Relaxed crystal structures

TlH5P2O8 (C2/c), relaxed in r2SCAN+rVV10:
{"group": "C2/c", "cell": {"a": 10.013, "b": 7.641, "c": 9.523, "beta": 102.61}, "sites": [["Tl", "4a", 0, 0, 0], ["H", "4e", 0, 0.298, 0.25], ["H", "8f", 0.1545, 0.4558, 0.4799], ["H", "8f", 0.174, 0.2577, 0.82], ["P", "8f", 0.1822, 0.4501, 0.1988], ["O", "8f", 0.0825, 0.296, 0.1765], ["O", "8f", 0.1469, 0.4097, 0.5766], ["O", "8f", 0.1733, 0.1244, 0.8094], ["O", "8f", 0.1852, 0.454, 0.8384]]}

Be(H2PO2)2 (P41212), relaxed in r2SCAN+rVV10:
{"group": "P4_12_12", "cell": {"a": 4.998, "c": 19.024}, "sites": [["Be", "4a", -0.01, -0.01, 0], ["P", "8b", 0.5036, 0.059, 0.0748], ["O", "8b", 0.2888, 0.9384, 0.0285], ["O", "8b", 0.7803, 0.9436, 0.0638], ["H", "8b", 0.4378, 0.018, 0.1457], ["H", "8b", 0.5075, 0.3377, 0.0649]]}

BeP2O4F4 (I213), relaxed in r2SCAN+rVV10:
{"group": "I2_13", "cell": {"a": 13.275}, "sites": [["Be", "12b", 0.2313, 0, 0.25], ["P", "24c", 0.3736, 0.105, 0.1275], ["O", "24c", 0.3014, 0.0918, 0.2117], ["O", "24c", 0.3441, 0.1647, 0.0378], ["F", "24c", 0.4105, 0.0011, 0.0912], ["F", "24c", 0.4718, 0.1482, 0.1703]]}

Be2P3O6F7 (I212121), relaxed in r2SCAN+rVV10:
{"group": "I2_12_12_1", "cell": {"a": 13.533, "b": 13.115, "c": 21.064}, "sites": [["Be", "8d", 0.9487, 0.4197, 0.2047], ["Be", "8d", 0.1773, 0.323, 0.0501], ["P", "4c", 0, 0.25, 0.2818], ["P", "4c", 0, 0.25, 0.9835], ["P", "8d", 0.118, 0.4883, 0.132], ["P", "8d", 0.7748, 0.3438, 0.1323], ["O", "8d", 0.0186, 0.3461, 0.2465], ["O", "8d", 0.0688, 0.3166, 0.019], ["O", "8d", 0.0135, 0.4776, 0.1521], ["O", "8d", 0.1742, 0.3975, 0.1105], ["O", "8d", 0.8628, 0.3522, 0.1737], ["O", "8d", 0.7835, 0.2875, 0.0715], ["F", "4a", 0.0989, 0, 0.25], ["F", "4b", 0.25, 0.3669, 0], ["F", "8d", 0.9136, 0.2648, 0.3282], ["F", "8d", 0.0581, 0.1824, 0.937], ["F", "8d", 0.1784, 0.5392, 0.1849], ["F", "8d", 0.1212, 0.5713, 0.0806], ["F", "8d", 0.7338, 0.4502, 0.1174], ["F", "8d", 0.69, 0.2988, 0.1718]]}

BeP2O5F2 (I213), relaxed in r2SCAN+rVV10:
{"group": "I2_13", "cell": {"a": 14.859}, "sites": [["Be", "12b", 0.0143, 0, 0.25], ["P", "24c", 0.1756, 0.9496, 0.1688], ["O", "24c", 0.0807, -0.0186, 0.1643], ["O", "24c", 0.2322, 0.9537, 0.0871], ["O", "12b", 0.2262, 0, 0.25], ["F", "24c", 0.1772, 0.8515, 0.2023]]}

BeH2P2O5 (I213), relaxed in r2SCAN+rVV10:
{"group": "I2_13", "cell": {"a": 14.433}, "sites": [["Be", "12b", -0.0019, 0, 0.25], ["P", "24c", 0.1644, 0.9373, 0.1724], ["O", "24c", 0.0664, 0.9707, 0.1646], ["O", "24c", 0.222, 0.9353, 0.087], ["O", "12b", 0.2166, 0, 0.25], ["H", "24c", 0.1682, 0.849, 0.2117]]}

AlPO4 (P6cc), relaxed in r2SCAN+rVV10:
{"group": "P6cc", "cell": {"a": 13.91, "c": 8.652}, "sites": [["Al", "12d", 0.4583, 0.3346, 0.452], ["P", "12d", 0.4564, 0.3313, 0.0775], ["O", "12d", 0.4162, 0.2131, 0.0231], ["O", "12d", 0.4583, 0.335, 0.253], ["O", "12d", 0.3764, 0.3674, 0.0179], ["O", "12d", 0.5735, 0.4077, 0.0157]]}

BeP2O5F2 (I213), relaxed in r2SCAN:
{"group": "I2_13", "cell": {"a": 15.045}, "sites": [["Be", "12b", 0.0202, 0, 0.25], ["P", "24c", 0.1799, 0.9529, 0.168], ["O", "24c", 0.0858, 0.9832, 0.1651], ["O", "24c", 0.235, 0.9607, 0.0871], ["O", "12b", 0.2296, 0, 0.25], ["F", "24c", 0.1831, 0.8548, 0.1974]]}

BeP2O5F2 (C2/c), relaxed in r2SCAN+rVV10:
{"group": "C2/c", "cell": {"a": 6.595, "b": 8.021, "c": 9.388, "beta": 109.59}, "sites": [["Be", "4e", 0, 0.7198, 0.25], ["P", "8f", 0.2099, 0.0244, 0.365], ["O", "8f", 0.1902, 0.8401, 0.3527], ["O", "8f", 0.4056, 0.1038, 0.3526], ["O", "4e", 0, 0.1105, 0.25], ["F", "8f", 0.1925, 0.0787, 0.5183]]}

BeP2O5F2 (Pbcm), relaxed in r2SCAN+rVV10:
{"group": "Pbcm", "cell": {"a": 6.859, "b": 9.483, "c": 8.898}, "sites": [["Be", "4c", 0.1423, 0.25, 0], ["P", "4d", 0.0903, 0.4102, 0.25], ["P", "4d", 0.3691, 0.2153, 0.25], ["O", "8e", 0.0121, 0.3535, 0.1053], ["O", "8e", 0.2924, 0.1555, 0.1065], ["O", "4d", 0.3226, 0.3826, 0.25], ["F", "4d", 0.0794, 0.5705, 0.25], ["F", "4d", 0.5914, 0.2153, 0.25]]}
